Relaxed crystal structures

TbPdGe2 (Immm), relaxed in r2SCAN:
{"group": "Immm", "cell": {"a": 4.295, "b": 8.734, "c": 16.482}, "sites": [["Tb", "4i", 0, 0, 0.2012], ["Tb", "4g", 0, 0.2419, 0], ["Pd", "8l", 0, 0.2492, 0.3525], ["Ge", "8l", 0, 0.35, 0.1987], ["Ge", "4i", 0, 0, 0.4262], ["Ge", "4j", 0.5, 0, 0.0736]]}

TbAuGe2 (Immm), relaxed in r2SCAN:
{"group": "Immm", "cell": {"a": 4.346, "b": 8.716, "c": 17.33}, "sites": [["Tb", "4i", 0, 0, 0.1957], ["Tb", "4g", 0, 0.2511, 0], ["Au", "8l", 0, 0.2498, 0.3559], ["Ge", "8l", 0, 0.3531, 0.2005], ["Ge", "4i", 0, 0, 0.4314], ["Ge", "4j", 0.5, 0, 0.0699]]}

TbPt3Ge4 (R-3m), relaxed in r2SCAN:
{"group": "R-3m", "cell": {"a": 9.469, "c": 11.56}, "sites": [["Tb", "6c", 0, 0, 0.3516], ["Pt", "18h", 0.1538, 0.8462, 0.1566], ["Ge", "6c", 0, 0, 0.1048], ["Ge", "18f", 0.3424, 0, 0]]}

TbPt3Ge4 (C2/m), relaxed in r2SCAN:
{"group": "C2/m", "cell": {"a": 11.795, "b": 5.519, "c": 11.675, "beta": 130.95}, "sites": [["Tb", "4i", -0.0043, 0, 0.3489], ["Ge", "4i", -0.0042, 0, 0.1029], ["Ge", "4i", 0.3566, 0, 0.2401], ["Ge", "4i", 0.3629, 0, 0.5733], ["Ge", "4i", 0.3625, 0, 0.9069], ["Pt", "8j", 0.2457, 0.2505, 0.3323], ["Pt", "4e", 0.25, 0.25, 0]]}

TbPd3Ge4 (C2/m), relaxed in r2SCAN:
{"group": "C2/m", "cell": {"a": 11.735, "b": 5.582, "c": 11.669, "beta": 131.26}, "sites": [["Tb", "4i", -0.0052, 0, 0.3461], ["Ge", "4i", -0.005, 0, 0.1017], ["Ge", "4i", 0.3583, 0, 0.2405], ["Ge", "4i", 0.3593, 0, 0.5712], ["Ge", "4i", 0.3608, 0, 0.9067], ["Pd", "8j", 0.243, 0.25, 0.3299], ["Pd", "4e", 0.25, 0.25, 0]]}

TbIrPt2Ge4 (C2/m), relaxed in r2SCAN:
{"group": "C2/m", "cell": {"a": 11.785, "b": 5.53, "c": 11.568, "beta": 131.09}, "sites": [["Tb", "4i", -0.009, 0, 0.3458], ["Ge", "4i", -0.0147, 0, 0.0955], ["Ge", "4i", 0.3543, 0, 0.2341], ["Ge", "4i", 0.3621, 0, 0.5729], ["Ge", "4i", 0.3626, 0, 0.9142], ["Pt", "8j", 0.245, 0.2503, 0.3312], ["Ir", "4e", 0.25, 0.25, 0]]}

TbIrGe2 (Immm), relaxed in r2SCAN:
{"group": "Immm", "cell": {"a": 4.268, "b": 8.849, "c": 16.076}, "sites": [["Tb", "4i", 0, 0, 0.2058], ["Tb", "4g", 0, 0.2398, 0], ["Ir", "8l", 0, 0.2485, 0.3547], ["Ge", "8l", 0, 0.3462, 0.2011], ["Ge", "4i", 0, 0, 0.4225], ["Ge", "4j", 0.5, 0, 0.0768]]}
